Relaxed structures from a DFT study of an N vacancy near the interface of Si3N4 on the polar faces of GaN

They can include metastable forms and reference structures, such as a clean host or a free molecule. Learned potentials proposed many of the starting structures, and made any amorphous part.

A reaction's end (Ga75H23N145Si50, charge +1), relaxed in r2SCAN:
293
Lattice="11.4786 0 0 -0.4415 11.4701 0 -0.2932 -0.2245 23.9293" pbc="T T T"
H 7.244 10.304 0.023
N 10.159 1.229 0.446
N 0.031 6.628 0.55
N 9.184 4.404 0.689
N 1.685 0.431 0.846
N 6.993 1.966 0.8
N 3.839 2.712 0.843
N 0.761 3.564 0.842
N 6.132 4.981 0.768
N 2.165 8.856 0.836
N 10.537 9.634 0.788
N 4.304 11.088 0.783
N 3.055 5.775 0.87
N 8.304 7.356 0.93
N 5.263 8.078 0.897
N 7.417 10.403 1.013
Ga 8.737 2.499 1.252
Ga 9.231 10.972 1.318
Ga 6.529 0.273 1.448
Ga 0.402 1.678 1.361
Ga 5.691 3.171 1.409
Ga 10.95 4.874 1.423
Ga 4.751 6.261 1.414
Ga 1.782 7.029 1.368
Ga 10.133 7.839 1.352
Ga 0.84 10.182 1.389
Ga 3.373 0.899 1.455
Ga 2.582 4.084 1.468
Ga 7.846 5.561 1.462
Ga 3.915 9.337 1.494
Ga 6.997 8.614 1.56
N 0.353 1.742 3.341
N 8.795 2.506 3.274
N 10.966 4.834 3.345
N 10.103 7.848 3.318
N 9.218 10.939 3.302
N 6.53 0.198 3.403
N 3.471 0.949 3.407
N 5.652 3.261 3.371
N 2.567 4.003 3.412
N 7.874 5.551 3.385
N 4.812 6.317 3.387
N 1.689 7.091 3.357
N 3.905 9.366 3.415
N 0.811 10.124 3.367
N 7 8.614 3.467
Ga 1.679 0.452 3.986
Ga 10.089 1.239 3.991
Ga 7.01 1.998 3.957
Ga 3.899 2.735 4.026
Ga 0.8 3.51 3.999
Ga 9.21 4.269 3.983
Ga 6.099 5.03 4.017
Ga 3.021 5.808 3.981
Ga -0.054 6.604 4.018
Ga 8.349 7.337 4.018
Ga 2.118 8.863 4.022
Ga 10.527 9.649 3.977
Ga 7.453 10.431 4.004
Ga 5.225 8.084 4.054
Ga 4.341 11.159 4.054
N 7.005 1.991 5.934
N 9.214 4.278 5.94
N 10.524 9.65 5.946
N 1.683 0.46 5.964
N 10.089 1.227 5.96
N 3.9 2.744 5.98
N 0.804 3.513 5.96
N 6.111 5.034 5.962
N 3.016 5.808 5.952
N -0.07 6.587 5.973
N 8.339 7.349 5.967
N 5.219 8.098 5.992
N 2.123 8.877 5.976
N 7.45 10.42 5.961
N 4.339 11.163 6.001
Ga 6.554 0.215 6.595
Ga 3.442 0.968 6.619
Ga 0.376 1.733 6.622
Ga 8.759 2.496 6.583
Ga 5.67 3.246 6.59
Ga 2.574 4.024 6.594
Ga 10.979 4.792 6.592
Ga 7.879 5.552 6.556
Ga 4.78 6.3 6.592
Ga 1.709 7.088 6.596
Ga 10.1 7.881 6.601
Ga 6.994 8.633 6.566
Ga 3.888 9.376 6.606
Ga 0.806 10.156 6.617
Ga 9.21 10.917 6.606
N 8.757 2.505 8.542
N 5.665 3.241 8.548
N 7.875 5.566 8.501
N 4.784 6.288 8.543
N 6.979 8.639 8.515
N 3.88 9.364 8.55
N 6.541 0.203 8.563
N 3.439 0.97 8.58
N 0.384 1.729 8.602
N 2.576 4.018 8.556
N 10.995 4.8 8.556
N 1.711 7.091 8.55
N 10.103 7.909 8.573
N 0.812 10.154 8.602
N 9.206 10.918 8.579
Ga 9.206 4.305 9.12
Ga -0.053 6.605 9.145
Ga 8.307 7.362 9.082
Ga 5.214 8.085 9.124
Ga 10.081 1.239 9.198
Ga 6.991 1.985 9.188
Ga 3.896 2.752 9.213
Ga 0.837 3.512 9.235
Ga 6.122 5.02 9.153
Ga 3.014 5.795 9.192
Ga 2.129 8.864 9.224
Ga 7.432 10.407 9.184
Ga 4.313 11.147 9.172
Ga 1.705 0.449 9.287
Ga 10.541 9.699 9.261
N 8.304 7.396 11.011
N 10.056 1.255 11.143
N 9.212 4.357 11.051
N 6.15 4.992 11.118
N 3.005 5.79 11.138
N -0.07 6.662 11.111
N 5.212 8.044 11.061
N 4.271 11.099 11.113
N 6.997 1.971 11.162
N 3.897 2.756 11.171
N 0.833 3.526 11.234
N 2.137 8.834 11.188
N 7.417 10.402 11.158
N 1.711 0.426 11.28
N 10.541 9.749 11.368
Ga 10.978 4.86 11.646
Ga 10.043 7.923 11.581
Ga 6.466 0.169 11.718
Ga 8.771 2.585 11.705
Ga 7.883 5.631 11.681
Ga 4.793 6.249 11.707
Ga 6.941 8.609 11.682
Ga 3.923 9.293 11.747
Ga 5.666 3.22 11.775
Ga 1.715 7.053 11.829
Ga 3.488 0.97 11.866
Ga 0.347 1.715 11.858
Ga 2.607 4.044 11.926
Ga 9.099 11.026 11.881
Ga 0.934 10.104 12.026
H 9.173 8.441 13.282
H 0.191 1.536 13.395
N 6.091 0.003 13.549
H 3.771 1.122 13.454
N 8.931 3.021 13.557
N 10.892 5.179 13.593
N 8.274 5.927 13.567
N 5.001 6.082 13.609
N 6.809 8.311 13.568
N 2.946 4.228 13.803
N 1.639 7.009 13.774
H 10.701 7.736 13.751
N 4.04 8.709 13.759
N 9.013 0.029 13.925
N 5.571 3.133 13.857
H 0.034 4.448 13.993
N 1.508 9.746 13.972
H 6.544 3.366 14.088
Si 9.217 4.638 14.089
Si 8.241 7.557 14.079
H 4.298 9.641 14.124
Si 5.404 7.601 14.218
Si 0.068 6.693 14.342
Si 4.544 4.624 14.359
H 0.459 2.62 14.482
Si 2.431 8.336 14.509
H 9.314 11.018 14.483
Si 5.563 1.329 14.573
Si 6.949 11.205 14.621
Si 8.814 1.759 14.708
N 0.559 3.369 15.173
N 7.237 1.4 15.27
Si 2.187 3.869 15.282
Si 0.886 10.579 15.261
N 1.519 0.787 15.498
N 9.231 4.37 15.747
N 10.661 10.631 15.676
N 8.529 7.935 15.765
N 4.649 0.434 15.909
N 10.081 1.838 15.903
N 3.381 2.709 15.854
N 5.706 7.646 15.918
N 6.595 10.185 15.92
N -0.327 6.75 16.033
N 4.713 4.811 16.087
Si 10.614 3.452 16.185
N 2.823 8.037 16.196
Si -0.115 0.798 16.276
Si 3.016 1.151 16.291
H 9.092 5.142 16.388
N 1.962 5.227 16.405
Si 7.056 8.606 16.425
Si 9.837 7.579 16.864
Si 4.395 7.92 16.937
N 1.292 10.019 16.901
Si 5.275 10.859 16.93
Si 4.545 3.321 16.991
H 6.43 2.046 17.069
Si 3.463 5.378 17.208
Si 0.524 5.706 17.2
Si -0.361 10.197 17.305
N 11.077 4.183 17.631
Si 2.517 9.162 17.618
N 4.261 9.571 17.552
N 5.702 2.342 17.724
H 6.815 6.028 17.817
N 2.582 1.341 17.933
N 10.314 8.899 17.925
N -0.151 0.315 17.997
N 9.398 6.431 18.049
N 4.081 6.677 18.112
N 7.113 8.755 18.137
N 6.865 0.111 18.174
N 3.501 3.985 18.201
H 2.042 0.601 18.355
N 0.616 6.727 18.604
H 8.726 2.123 18.686
Si 7.931 5.98 18.776
Si 2.674 2.718 18.945
Si 7.385 10.35 18.878
N 9.637 2.187 19.133
Si 10.059 3.864 19.071
Si 5.923 1.263 19.161
N 8.359 4.419 19.328
N 2.112 8.836 19.343
Si 10.366 0.672 19.428
Si 10.563 6.496 19.361
N 8.991 10.654 19.497
Si 10.117 9.277 19.638
Si 6.51 8.113 19.714
Si 4.285 6.261 19.84
N 4.985 -0.076 19.955
N 1.299 3.018 19.971
Si 1.61 7.257 19.963
N 3.82 2.287 20.124
N 10.924 4.967 20.079
N 5.433 4.888 20.171
N 7.507 6.846 20.23
N 2.572 5.849 20.284
N 9.901 7.752 20.305
N 4.904 7.912 20.272
N 6.648 9.74 20.309
N 6.41 2.466 20.372
Si 7.118 4.036 20.439
N 2.146 0.309 20.513
Si 1.125 4.643 20.623
N -0.024 9.876 20.588
Si 1.723 10.054 20.59
Si 3.781 0.727 20.802
Si 4.902 3.353 20.763
Si 4.787 9.726 20.805
N 10.993 0.922 21.14
Si 1.133 1.586 21.063
H -0.389 10.687 21.107
Si 8.699 7.356 21.467
H 0.164 8.226 21.529
N 0.706 7.363 21.574
N 3.144 9.867 21.678
Si 7.266 10.082 21.915
N 8.368 0.273 22.142
N 7.367 4.3 22.176
N 0.772 4.822 22.328
N 8.21 8.732 22.312
N 4.521 3.628 22.419
N 9.55 6.019 22.364
N 5.537 10.137 22.402
H 7.564 0.814 22.483
N 4.082 0.931 22.477
Si 9.804 1.25 22.505
N 1.677 2.293 22.544
N 10.122 3.025 22.522
H 5.494 6.115 22.566
Si -0.162 6.232 22.658
Si 8.971 4.389 22.841
Si 5.788 4.719 22.947
Si 0.381 3.344 23.049
Si 4.058 10.819 22.963
Si 3.431 2.398 23.052
H 1.928 8.629 23.743
H 10.175 9.393 23.696
H 7.958 7.284 23.848
H 5.009 7.908 23.807

A reaction's end (Ga75H23N145Si50, charge +1), relaxed in r2SCAN:
293
Lattice="11.4786 0 0 -0.4415 11.4701 0 -0.2932 -0.2245 23.9293" pbc="T T T"
H 7.258 10.293 0.02
N 10.164 1.232 0.445
N 0.035 6.63 0.543
N 9.187 4.406 0.686
N 1.689 0.431 0.841
N 6.998 1.964 0.799
N 3.845 2.713 0.841
N 0.766 3.567 0.838
N 6.137 4.98 0.768
N 2.17 8.855 0.834
N 10.542 9.634 0.786
N 4.308 11.088 0.778
N 3.061 5.774 0.868
N 8.308 7.354 0.929
N 5.269 8.077 0.898
N 7.423 10.4 1.01
Ga 8.742 2.498 1.253
Ga 9.236 10.97 1.319
Ga 6.535 0.27 1.446
Ga 0.408 1.678 1.36
Ga 5.697 3.17 1.411
Ga 10.954 4.874 1.421
Ga 4.755 6.26 1.418
Ga 1.787 7.028 1.367
Ga 10.138 7.839 1.351
Ga 0.845 10.181 1.388
Ga 3.377 0.899 1.453
Ga 2.588 4.084 1.468
Ga 7.85 5.56 1.465
Ga 3.92 9.336 1.493
Ga 7.002 8.612 1.562
N 0.358 1.736 3.34
N 8.8 2.5 3.274
N 10.969 4.828 3.342
N 10.108 7.842 3.315
N 9.222 10.932 3.301
N 6.537 0.19 3.402
N 3.476 0.942 3.405
N 5.657 3.255 3.372
N 2.572 3.997 3.411
N 7.878 5.545 3.386
N 4.817 6.312 3.39
N 1.694 7.085 3.355
N 3.911 9.359 3.414
N 0.816 10.118 3.364
N 7.005 8.608 3.467
Ga 1.684 0.444 3.987
Ga 10.094 1.23 3.993
Ga 7.015 1.99 3.957
Ga 3.903 2.728 4.026
Ga 0.804 3.504 3.997
Ga 9.213 4.262 3.985
Ga 6.104 5.024 4.021
Ga 3.025 5.802 3.983
Ga -0.05 6.597 4.017
Ga 8.354 7.33 4.019
Ga 2.122 8.857 4.023
Ga 10.533 9.641 3.977
Ga 7.459 10.422 4.009
Ga 5.231 8.079 4.059
Ga 4.346 11.152 4.054
N 7.008 1.977 5.932
N 9.216 4.266 5.942
N 10.528 9.636 5.943
N 1.687 0.445 5.965
N 10.094 1.21 5.962
N 3.902 2.733 5.979
N 0.808 3.501 5.957
N 6.117 5.024 5.966
N 3.02 5.798 5.952
N -0.066 6.573 5.969
N 8.344 7.335 5.965
N 5.229 8.089 5.997
N 2.128 8.867 5.978
N 7.457 10.404 5.968
N 4.344 11.151 6.001
Ga 6.56 0.199 6.596
Ga 3.445 0.955 6.618
Ga 0.38 1.72 6.62
Ga 8.763 2.48 6.582
Ga 5.673 3.233 6.587
Ga 2.577 4.013 6.593
Ga 10.982 4.78 6.592
Ga 7.885 5.544 6.565
Ga 4.784 6.291 6.593
Ga 1.71 7.076 6.596
Ga 10.104 7.867 6.601
Ga 7.006 8.615 6.58
Ga 3.893 9.364 6.609
Ga 0.805 10.141 6.625
Ga 9.219 10.898 6.617
N 8.76 2.48 8.54
N 5.665 3.224 8.543
N 7.881 5.556 8.512
N 4.786 6.278 8.544
N 1.71 7.076 8.548
N 7.001 8.613 8.535
N 6.546 0.183 8.563
N 3.441 0.952 8.579
N 0.389 1.713 8.598
N 2.578 4.006 8.556
N 10.994 4.779 8.554
N 10.109 7.886 8.56
N 3.889 9.347 8.554
N 0.804 10.132 8.61
N 9.22 10.887 8.591
Ga 9.205 4.281 9.118
Ga 6.122 5.004 9.145
Ga -0.06 6.59 9.147
Ga 8.342 7.343 9.127
Ga 5.23 8.071 9.13
Ga 10.089 1.213 9.192
Ga 6.992 1.967 9.183
Ga 3.895 2.736 9.209
Ga 0.838 3.496 9.231
Ga 3.013 5.785 9.188
Ga 2.132 8.85 9.22
Ga 7.441 10.39 9.187
Ga 4.317 11.132 9.172
Ga 1.703 0.428 9.282
Ga 10.54 9.644 9.306
N 9.198 4.319 11.049
N 10.067 1.228 11.138
N 6.133 4.971 11.103
N 3.008 5.785 11.138
N -0.066 6.613 11.089
N 8.353 7.357 11.065
N 5.241 8.037 11.07
N 4.273 11.085 11.114
N 6.991 1.952 11.155
N 3.891 2.741 11.168
N 0.835 3.503 11.236
N 2.142 8.822 11.185
N 7.424 10.388 11.166
N 1.71 0.406 11.274
N 10.535 9.676 11.393
Ga 10.966 4.824 11.627
Ga 6.468 0.153 11.717
Ga 8.769 2.543 11.696
Ga 7.862 5.589 11.677
Ga 4.796 6.244 11.696
Ga 6.989 8.581 11.679
Ga 3.93 9.277 11.737
Ga 5.66 3.204 11.768
Ga 1.691 7.037 11.793
Ga 10.084 7.82 11.847
Ga 3.485 0.953 11.862
Ga 0.352 1.694 11.859
Ga 2.607 4.036 11.918
Ga 9.118 10.997 11.867
Ga 0.927 10.09 12.019
H 3.76 1.125 13.45
H 0.2 1.515 13.397
N 8.93 2.962 13.546
N 6.088 0.021 13.55
N 10.792 5.174 13.568
N 8.097 5.763 13.611
N 5.015 6.104 13.596
N 6.971 8.275 13.572
H 9.774 9.378 13.633
N 1.423 7.115 13.73
N 4.056 8.69 13.741
N 2.944 4.284 13.792
N 8.988 0.083 13.939
N 5.562 3.145 13.852
H -0.023 4.502 14.018
N 1.539 9.799 13.979
H 6.535 3.382 14.079
Si 9.157 4.558 14.079
Si 8.337 7.374 14.118
H 4.268 9.63 14.116
Si -0.17 6.76 14.234
Si 5.479 7.612 14.191
Si 4.551 4.651 14.35
H 10 9.606 14.305
H 0.446 2.653 14.452
Si 2.393 8.347 14.494
H 9.288 11.09 14.487
Si 5.556 1.347 14.573
Si 6.938 11.229 14.626
Si 8.802 1.754 14.734
N 0.544 3.412 15.133
N 7.217 1.417 15.294
Si 2.177 3.904 15.261
Si 0.917 10.618 15.278
N 1.519 0.826 15.512
N 9.209 4.339 15.744
N 10.692 10.658 15.716
N 3.371 2.741 15.842
N 8.526 7.916 15.776
N 4.641 0.452 15.907
N 10.089 1.846 15.918
N 5.72 7.655 15.896
N 6.592 10.194 15.91
N -0.39 6.808 15.97
N 4.708 4.838 16.079
Si 10.615 3.463 16.176
N 2.82 8.044 16.169
Si -0.104 0.821 16.303
Si 3.021 1.183 16.292
H 9.045 5.122 16.363
N 1.952 5.263 16.379
Si 7.059 8.619 16.411
Si 9.823 7.607 16.884
Si 4.398 7.926 16.902
N 1.322 10.049 16.912
Si 5.274 10.873 16.921
Si 4.539 3.348 16.982
H 6.419 2.067 17.057
Si 0.508 5.753 17.147
Si 3.447 5.399 17.195
Si -0.328 10.218 17.334
N 4.27 9.571 17.531
N 11.079 4.221 17.605
Si 2.534 9.167 17.615
N 5.693 2.363 17.716
H 6.818 6.043 17.815
N 2.595 1.364 17.933
N 10.321 8.925 17.933
N -0.126 0.336 18.022
N 9.399 6.447 18.054
N 4.073 6.699 18.093
N 7.122 8.771 18.125
N 6.861 0.125 18.164
N 3.49 4.01 18.19
H 2.073 0.616 18.363
N 0.608 6.759 18.565
H 8.728 2.148 18.706
Si 7.932 5.993 18.777
Si 2.675 2.74 18.943
Si 7.386 10.368 18.87
Si 5.918 1.28 19.149
N 9.653 2.212 19.123
Si 10.068 3.889 19.055
N 8.364 4.433 19.325
N 2.116 8.848 19.336
Si 10.371 0.693 19.436
Si 10.57 6.518 19.354
N 8.99 10.677 19.496
Si 10.114 9.298 19.646
Si 6.514 8.128 19.703
Si 4.286 6.276 19.822
N 4.982 -0.062 19.943
Si 1.609 7.269 19.94
N 1.297 3.03 19.966
N 3.819 2.306 20.121
N 10.937 4.989 20.064
N 5.433 4.903 20.161
N 7.507 6.861 20.227
N 2.568 5.862 20.261
N 9.9 7.769 20.302
N 4.906 7.926 20.256
N 6.65 9.755 20.3
N 6.412 2.479 20.362
Si 7.123 4.046 20.434
N 2.15 0.321 20.508
Si 1.129 4.656 20.616
N -0.021 9.89 20.59
Si 1.728 10.065 20.587
Si 3.784 0.743 20.796
Si 4.905 3.369 20.759
Si 4.789 9.738 20.796
N 10.997 0.933 21.143
Si 1.138 1.598 21.06
H -0.38 10.703 21.109
Si 8.699 7.368 21.464
H 0.166 8.232 21.515
N 0.705 7.367 21.553
N 3.147 9.875 21.672
Si 7.268 10.095 21.908
N 8.37 0.286 22.14
N 7.37 4.308 22.171
N 0.776 4.831 22.32
N 8.212 8.746 22.306
N 4.526 3.638 22.416
N 9.551 6.027 22.357
N 5.539 10.148 22.393
H 7.568 0.823 22.492
N 4.088 0.939 22.471
Si 9.808 1.259 22.508
N 1.684 2.303 22.539
N 10.127 3.034 22.52
H 5.501 6.121 22.567
Si -0.16 6.239 22.65
Si 8.974 4.396 22.839
Si 5.793 4.724 22.949
Si 3.437 2.405 23.05
Si 0.387 3.353 23.046
Si 4.061 10.826 22.958
H 1.935 8.63 23.741
H 10.179 9.395 23.694
H 7.96 7.277 23.847
H 5.014 7.904 23.807

A reaction's end (Ga75H23N145Si50, charge +1), relaxed in r2SCAN:
293
Lattice="11.4786 0 0 -0.4415 11.4701 0 -0.2932 -0.2245 23.9293" pbc="T T T"
H 7.258 10.293 0.02
N 10.163 1.232 0.445
N 0.036 6.63 0.543
N 9.187 4.406 0.686
N 1.689 0.431 0.841
N 6.998 1.964 0.799
N 3.845 2.713 0.841
N 0.766 3.567 0.838
N 6.137 4.98 0.768
N 2.17 8.855 0.834
N 10.542 9.634 0.786
N 4.308 11.088 0.778
N 3.061 5.774 0.868
N 8.308 7.354 0.929
N 5.269 8.077 0.898
N 7.423 10.4 1.01
Ga 8.742 2.498 1.253
Ga 9.236 10.97 1.319
Ga 6.535 0.27 1.446
Ga 0.408 1.678 1.36
Ga 5.697 3.17 1.411
Ga 10.954 4.874 1.421
Ga 4.755 6.26 1.418
Ga 1.787 7.028 1.367
Ga 10.138 7.839 1.351
Ga 0.845 10.181 1.388
Ga 3.377 0.899 1.453
Ga 2.588 4.084 1.468
Ga 7.85 5.56 1.465
Ga 3.92 9.336 1.493
Ga 7.002 8.612 1.562
N 0.358 1.736 3.34
N 8.8 2.5 3.274
N 10.969 4.828 3.342
N 10.108 7.841 3.315
N 9.222 10.932 3.301
N 6.537 0.19 3.402
N 3.476 0.942 3.405
N 5.657 3.255 3.372
N 2.572 3.997 3.411
N 7.878 5.545 3.386
N 4.817 6.312 3.39
N 1.694 7.085 3.355
N 3.911 9.359 3.414
N 0.816 10.118 3.364
N 7.005 8.608 3.467
Ga 1.684 0.444 3.987
Ga 10.094 1.23 3.993
Ga 7.015 1.99 3.957
Ga 3.903 2.728 4.026
Ga 0.804 3.503 3.997
Ga 9.213 4.262 3.985
Ga 6.104 5.024 4.021
Ga 3.025 5.802 3.983
Ga -0.05 6.596 4.017
Ga 8.354 7.33 4.019
Ga 2.122 8.857 4.023
Ga 10.533 9.641 3.977
Ga 7.459 10.422 4.009
Ga 5.231 8.079 4.059
Ga 4.346 11.152 4.054
N 7.008 1.977 5.932
N 9.216 4.266 5.942
N 10.528 9.636 5.943
N 1.687 0.444 5.965
N 10.094 1.21 5.962
N 3.902 2.732 5.979
N 0.808 3.501 5.957
N 6.117 5.024 5.966
N 3.02 5.798 5.952
N -0.066 6.573 5.969
N 8.344 7.335 5.965
N 5.229 8.089 5.997
N 2.128 8.866 5.978
N 7.457 10.404 5.968
N 4.343 11.151 6.001
Ga 6.56 0.199 6.596
Ga 3.445 0.955 6.618
Ga 0.38 1.72 6.62
Ga 8.764 2.48 6.582
Ga 5.673 3.233 6.587
Ga 2.577 4.013 6.593
Ga 10.982 4.779 6.592
Ga 7.885 5.544 6.565
Ga 4.784 6.291 6.593
Ga 1.71 7.076 6.596
Ga 10.104 7.867 6.601
Ga 7.006 8.615 6.58
Ga 3.893 9.363 6.609
Ga 0.805 10.14 6.625
Ga 9.219 10.898 6.617
N 8.76 2.479 8.54
N 5.665 3.224 8.543
N 7.881 5.556 8.512
N 4.786 6.278 8.544
N 1.71 7.076 8.548
N 7.001 8.613 8.535
N 6.547 0.182 8.563
N 3.441 0.952 8.579
N 0.389 1.713 8.598
N 2.578 4.006 8.556
N 10.994 4.779 8.554
N 10.109 7.886 8.56
N 3.889 9.347 8.554
N 0.804 10.132 8.61
N 9.22 10.887 8.591
Ga 9.205 4.281 9.118
Ga 6.122 5.004 9.145
Ga -0.06 6.59 9.147
Ga 8.342 7.343 9.126
Ga 5.23 8.071 9.13
Ga 10.089 1.213 9.192
Ga 6.992 1.967 9.183
Ga 3.895 2.736 9.209
Ga 0.838 3.496 9.231
Ga 3.014 5.785 9.188
Ga 2.132 8.849 9.22
Ga 7.441 10.39 9.187
Ga 4.317 11.132 9.172
Ga 1.703 0.428 9.282
Ga 10.54 9.644 9.306
N 9.198 4.318 11.049
N 10.067 1.227 11.138
N 6.133 4.971 11.103
N 3.008 5.785 11.138
N -0.066 6.612 11.089
N 8.354 7.357 11.065
N 5.241 8.036 11.07
N 4.273 11.085 11.114
N 6.991 1.952 11.155
N 3.891 2.741 11.168
N 0.835 3.502 11.236
N 2.142 8.821 11.185
N 7.424 10.388 11.166
N 1.71 0.406 11.274
N 10.535 9.676 11.392
Ga 10.966 4.824 11.627
Ga 6.468 0.153 11.717
Ga 8.769 2.543 11.696
Ga 7.862 5.589 11.677
Ga 4.796 6.244 11.696
Ga 6.989 8.581 11.679
Ga 3.93 9.277 11.737
Ga 5.66 3.204 11.768
Ga 1.691 7.036 11.793
Ga 10.084 7.819 11.846
Ga 3.485 0.952 11.862
Ga 0.352 1.693 11.859
Ga 2.607 4.036 11.918
Ga 9.118 10.997 11.867
Ga 0.927 10.089 12.019
H 3.76 1.125 13.45
H 0.199 1.514 13.398
N 8.93 2.962 13.546
N 6.087 0.022 13.55
N 10.792 5.174 13.568
N 8.096 5.763 13.611
N 5.014 6.104 13.596
N 6.971 8.274 13.572
H 9.776 9.376 13.631
N 1.423 7.116 13.73
N 4.056 8.69 13.741
N 2.944 4.284 13.792
N 8.988 0.083 13.94
N 5.562 3.145 13.852
H -0.023 4.501 14.017
N 1.539 9.799 13.979
H 6.535 3.382 14.079
Si 9.157 4.558 14.079
Si 8.337 7.374 14.118
H 4.268 9.63 14.116
Si -0.171 6.76 14.234
Si 5.479 7.612 14.191
H 10.001 9.608 14.302
Si 4.55 4.651 14.35
H 0.446 2.652 14.452
Si 2.393 8.347 14.494
H 9.287 11.091 14.489
Si 5.556 1.347 14.573
Si 6.938 11.23 14.626
Si 8.802 1.754 14.734
N 0.544 3.411 15.134
N 7.217 1.418 15.295
Si 2.177 3.904 15.261
Si 0.917 10.619 15.278
N 1.519 0.826 15.512
N 9.209 4.339 15.744
N 10.692 10.659 15.716
N 3.372 2.741 15.842
N 8.526 7.917 15.776
N 4.641 0.453 15.907
N 10.088 1.846 15.918
N 5.72 7.656 15.896
N 6.592 10.194 15.91
N -0.39 6.808 15.97
N 4.708 4.838 16.079
Si 10.615 3.463 16.176
N 2.82 8.044 16.168
Si -0.104 0.821 16.303
Si 3.02 1.184 16.292
H 9.046 5.123 16.363
N 1.952 5.263 16.379
Si 7.059 8.619 16.411
Si 9.823 7.608 16.884
Si 4.398 7.926 16.902
N 1.322 10.049 16.912
Si 5.273 10.873 16.922
Si 4.54 3.348 16.982
H 6.419 2.067 17.057
Si 0.508 5.753 17.147
Si 3.447 5.399 17.195
Si -0.328 10.218 17.334
N 4.27 9.571 17.531
N 11.079 4.221 17.605
Si 2.534 9.167 17.615
N 5.693 2.363 17.716
H 6.818 6.044 17.815
N 2.595 1.365 17.933
N 10.321 8.925 17.933
N -0.126 0.337 18.022
N 9.399 6.447 18.054
N 4.073 6.699 18.093
N 7.122 8.772 18.125
N 6.861 0.125 18.164
N 3.49 4.01 18.19
H 2.072 0.617 18.363
N 0.608 6.759 18.565
H 8.728 2.148 18.706
Si 7.931 5.993 18.777
Si 2.675 2.741 18.943
Si 7.386 10.368 18.87
Si 5.918 1.28 19.149
N 9.653 2.212 19.123
Si 10.068 3.89 19.055
N 8.364 4.433 19.325
N 2.116 8.849 19.336
Si 10.371 0.693 19.436
Si 10.57 6.518 19.354
N 8.99 10.677 19.496
Si 10.114 9.298 19.646
Si 6.514 8.128 19.703
Si 4.286 6.276 19.822
N 4.982 -0.062 19.943
Si 1.608 7.269 19.94
N 1.297 3.03 19.966
N 3.82 2.306 20.121
N 10.937 4.989 20.064
N 5.433 4.903 20.161
N 7.507 6.861 20.227
N 2.568 5.862 20.261
N 9.9 7.769 20.302
N 4.906 7.926 20.256
N 6.65 9.755 20.3
N 6.412 2.479 20.362
Si 7.123 4.047 20.434
N 2.15 0.321 20.508
Si 1.129 4.656 20.616
N -0.021 9.89 20.59
Si 1.728 10.065 20.587
Si 3.784 0.743 20.795
Si 4.905 3.37 20.759
Si 4.789 9.738 20.796
N 10.997 0.934 21.143
Si 1.138 1.598 21.06
H -0.38 10.703 21.109
Si 8.699 7.368 21.464
H 0.166 8.232 21.515
N 0.705 7.367 21.553
N 3.147 9.876 21.672
Si 7.268 10.095 21.908
N 8.37 0.286 22.14
N 7.37 4.308 22.171
N 0.776 4.831 22.32
N 8.212 8.746 22.306
N 4.526 3.638 22.416
N 9.551 6.027 22.357
N 5.539 10.148 22.393
H 7.568 0.823 22.492
N 4.088 0.939 22.471
Si 9.808 1.259 22.508
N 1.684 2.303 22.539
N 10.127 3.034 22.52
H 5.501 6.121 22.567
Si -0.16 6.239 22.65
Si 8.974 4.396 22.839
Si 5.794 4.724 22.949
Si 3.437 2.405 23.05
Si 0.387 3.353 23.046
Si 4.061 10.826 22.958
H 1.935 8.63 23.741
H 10.179 9.395 23.694
H 7.96 7.277 23.847
H 5.014 7.904 23.807
